Relaxed surfaces of LaNiGa (P21/c)

Miller indices refer to the conventional cell with roughly a = 6.1 Å, b = 6.4 Å, c = 7.8 Å, beta = 123.9°. A slab's termination, or an adsorbate's site, needn't be the most stable one. Unless it was free, the lattice is the bulk crystal's, which may come from another functional.

A (100) slab with N added as an adsorbate (8 Ga, 8 La, 1 N and 8 Ni atoms), relaxed in RPBE with the first 12 atoms held:
25
Lattice="6.4456 0 0 0 7.8839 0 0 0 23.7386" pbc="T T F"
La 1.016 2.523 6.693
La 2.207 6.465 6.693
Ga 4.213 3.622 6.93
Ga 5.455 7.564 6.93
Ni 3.742 1.272 7.31
Ni 5.926 5.214 7.31
Ni 2.587 3.158 8.733
Ni 0.636 7.1 8.733
Ga 2.377 0.773 9.281
Ga 0.846 4.715 9.281
La 5.465 1.874 9.558
La 4.203 5.816 9.558
La 2.309 3.095 11.654
La 0.966 6.987 11.767
Ga 4.057 0.304 11.986
Ga 5.621 4.167 11.965
Ni 3.868 5.788 12.355
Ni 5.8 1.825 12.543
Ni 0.733 3.585 13.804
Ni 2.657 7.457 13.836
Ga 1.009 1.241 14.248
Ga 2.456 5.106 14.493
La 5.51 5.896 14.781
La 4.099 2.313 14.932
N 4.06 4.422 15.512

A (100) slab with N added as an adsorbate (8 Ga, 8 La, 1 N and 8 Ni atoms), relaxed in RPBE with the first 12 atoms held:
25
Lattice="6.4456 0 0 0 7.8839 0 0 0 23.7386" pbc="T T F"
La 1.016 2.523 6.693
La 2.207 6.465 6.693
Ga 4.213 3.622 6.93
Ga 5.455 7.564 6.93
Ni 3.742 1.272 7.31
Ni 5.926 5.214 7.31
Ni 2.587 3.158 8.733
Ni 0.636 7.1 8.733
Ga 2.377 0.773 9.281
Ga 0.846 4.715 9.281
La 5.465 1.874 9.558
La 4.203 5.816 9.558
La 2.33 3.073 11.644
La 0.977 6.988 11.681
Ga 4.047 0.213 12.046
Ga 5.642 4.157 11.975
Ni 5.829 1.755 12.415
Ni 3.919 5.714 12.46
Ni 0.643 3.547 13.824
Ga 1.07 1.226 14.117
Ga 2.296 5.171 14.161
Ni 2.785 7.497 14.157
La 5.586 6.461 14.841
La 4.277 2.212 14.853
N 4.209 0.133 15.405

A (100) slab (8 Ga, 8 La and 8 Ni atoms), relaxed in RPBE with the first 12 atoms held:
24
Lattice="6.4456 0 0 0 7.8839 0 0 0 23.7386" pbc="T T F"
La 1.016 2.523 6.693
La 2.207 6.465 6.693
Ga 4.213 3.622 6.93
Ga 5.455 7.564 6.93
Ni 3.742 1.272 7.31
Ni 5.926 5.214 7.31
Ni 2.587 3.158 8.733
Ni 0.636 7.1 8.733
Ga 2.377 0.773 9.281
Ga 0.846 4.715 9.281
La 5.465 1.874 9.558
La 4.203 5.816 9.558
La 2.243 3.044 11.676
La 0.981 6.986 11.677
Ga 4.062 0.204 11.949
Ga 5.609 4.146 11.949
Ni 5.807 1.752 12.502
Ni 3.863 5.693 12.499
Ni 0.517 3.644 13.929
Ni 2.707 7.584 13.928
Ga 1.006 1.3 14.302
Ga 2.222 5.24 14.304
La 4.251 2.436 14.53
La 5.414 6.373 14.53
